Relaxed structures: Pnma HfSi(001) on I-42d SiO2(110)

2 cells of HfSi(001) on 2 of SiO2(110), with [100] along [1-10]; the film is strained by +0.8% and −3.0% in the plane and +0.7% along its normal. The learned potential PET-MAD placed the film on the substrate, for up to three pairs of terminations. DFT then relaxed up to 6 Å on each side of the interface, with the rest of the substrate held and the rest of the film rigid, and the same atoms of each slab alone.

The interface (20 Hf, 44 O and 42 Si atoms), relaxed in r2SCAN+rVV10:
106
Lattice="4.7502 5.0174 0 -5.2997 5.0174 0 0 0 44.8" pbc="T T F"
O 0.726 2.079 6.597
O 0.452 7.096 6.597
Si 1.906 2.477 7.453
Si 1.631 7.495 7.453
O -2.53 3.944 7.732
O 2.495 3.944 7.732
O -2.566 6.505 8.419
O 2.459 6.505 8.419
Si -2.771 4.988 8.942
Si 2.254 4.988 8.942
O -4.275 4.742 9.474
O 0.75 4.742 9.474
O -1.76 4.736 10.169
O 3.265 4.736 10.169
Si -5.288 5.017 10.696
Si -0.263 5.017 10.696
O 0.188 1.528 11.184
O -0.087 6.546 11.184
O 0.05 4.034 11.935
O -0.225 9.051 11.935
Si -0.137 2.509 12.426
Si -0.412 7.526 12.426
O -1.65 2.238 12.916
O -1.925 7.256 12.916
O 0.863 2.238 13.662
O 0.588 7.256 13.662
Si -2.65 2.509 14.153
Si 2.375 2.509 14.153
O -2.462 4.034 14.644
O 2.563 4.034 14.644
O -2.6 6.543 15.389
O 2.425 6.543 15.389
Si -2.787 5.017 15.88
Si 2.238 5.017 15.88
O -4.3 4.747 16.371
O 0.725 4.747 16.371
O -1.787 4.747 17.117
O 3.238 4.747 17.117
Si 0 0 17.608
Si -0.275 5.017 17.608
O 0.188 1.525 18.099
O -0.087 6.543 18.099
O 0.05 4.034 18.844
O -0.225 9.051 18.844
Si -0.137 2.509 19.335
Si -0.412 7.526 19.335
O -1.663 2.233 19.777
O -1.923 7.3 19.867
O 0.845 2.175 20.568
O 0.598 7.287 20.57
Si -2.63 2.518 21.032
Si 2.34 2.49 21.092
O -2.345 4.029 21.534
O 2.365 4.017 21.606
O -2.587 6.509 22.307
O 2.443 6.552 22.258
Si -2.769 4.974 22.768
Si 2.18 5.067 22.812
O -4.292 4.608 23.172
O 0.692 5.007 23.447
O 3.277 4.777 23.951
O -1.875 4.702 24.112
Si 0.035 0.235 24.312
O 0.315 1.838 24.358
Si -0.278 4.837 24.732
O -0.616 6.201 25.621
Hf 0.232 2.361 26.292
Hf -2.245 4.744 26.497
Si 2.423 7.107 26.534
Si -0.179 9.597 26.504
Hf -0.004 7.154 27.455
Si -2.699 7.158 27.687
Si 0.102 4.565 27.837
Hf 2.76 4.836 27.799
Hf -1.709 2.792 29.112
Hf -4.347 5.276 29.059
Si 0.952 2.909 29.227
Si -1.684 5.463 29.163
Si 0.649 7.918 30.245
Si 3.329 5.428 30.323
Hf -2.002 7.772 30.428
Hf 0.662 5.265 30.457
Hf 0.339 2.274 31.728
Hf -2.311 4.783 31.728
Si 2.426 7.129 31.815
Si -0.224 9.637 31.815
Si 0.051 4.62 32.98
Si -2.599 7.128 32.98
Hf 2.714 4.783 33.068
Hf 0.065 7.292 33.068
Hf -1.691 2.781 34.362
Si 0.972 2.939 34.417
Hf -4.341 5.29 34.362
Si -1.678 5.448 34.417
Si 3.361 5.463 35.629
Si 0.712 7.972 35.629
Hf 0.69 5.296 35.659
Hf -1.96 7.805 35.659
Hf 0.361 2.294 36.967
Hf -2.288 4.802 36.967
Si 2.444 7.147 37.197
Si -0.206 9.656 37.197
Hf 2.588 4.646 38.146
Hf -0.061 7.155 38.146
Si 0.002 4.568 38.257
Si -2.647 7.077 38.257

The strained slab of Pnma HfSi(001) alone (20 Hf and 20 Si atoms), relaxed in r2SCAN+rVV10:
40
Lattice="4.7502 5.0174 0 -5.2997 5.0174 0 0 0 25.6" pbc="T T F"
Si 2.229 6.999 6.859
Si -0.421 9.508 6.859
Hf 0.066 2.061 7.038
Hf -2.584 4.569 7.038
Si -0.062 4.58 7.946
Si -2.711 7.089 7.946
Hf 2.635 4.774 8.245
Hf -0.015 7.283 8.245
Hf -1.793 2.751 9.493
Hf -4.443 5.26 9.493
Si 0.868 2.908 9.567
Si -1.782 5.417 9.567
Hf 0.563 5.24 10.808
Si 3.231 5.404 10.761
Hf -2.087 7.748 10.808
Si 0.581 7.913 10.761
Hf 0.258 2.266 12.13
Hf -2.392 4.775 12.13
Si 2.345 7.121 12.218
Si -0.305 9.63 12.218
Si -0.03 4.612 13.383
Si -2.68 7.121 13.383
Hf 2.633 4.776 13.471
Hf -0.017 7.284 13.471
Hf -1.773 2.773 14.765
Si 0.891 2.932 14.819
Hf -4.422 5.282 14.765
Si -1.759 5.44 14.819
Si 3.28 5.455 16.031
Si 0.63 7.964 16.031
Hf 0.609 5.288 16.062
Hf -2.041 7.797 16.062
Hf 0.28 2.286 17.37
Hf -2.37 4.795 17.37
Si 2.363 7.139 17.6
Si -0.287 9.648 17.6
Hf 2.507 4.638 18.549
Hf -0.143 7.147 18.549
Si -0.079 4.561 18.66
Si -2.729 7.069 18.66
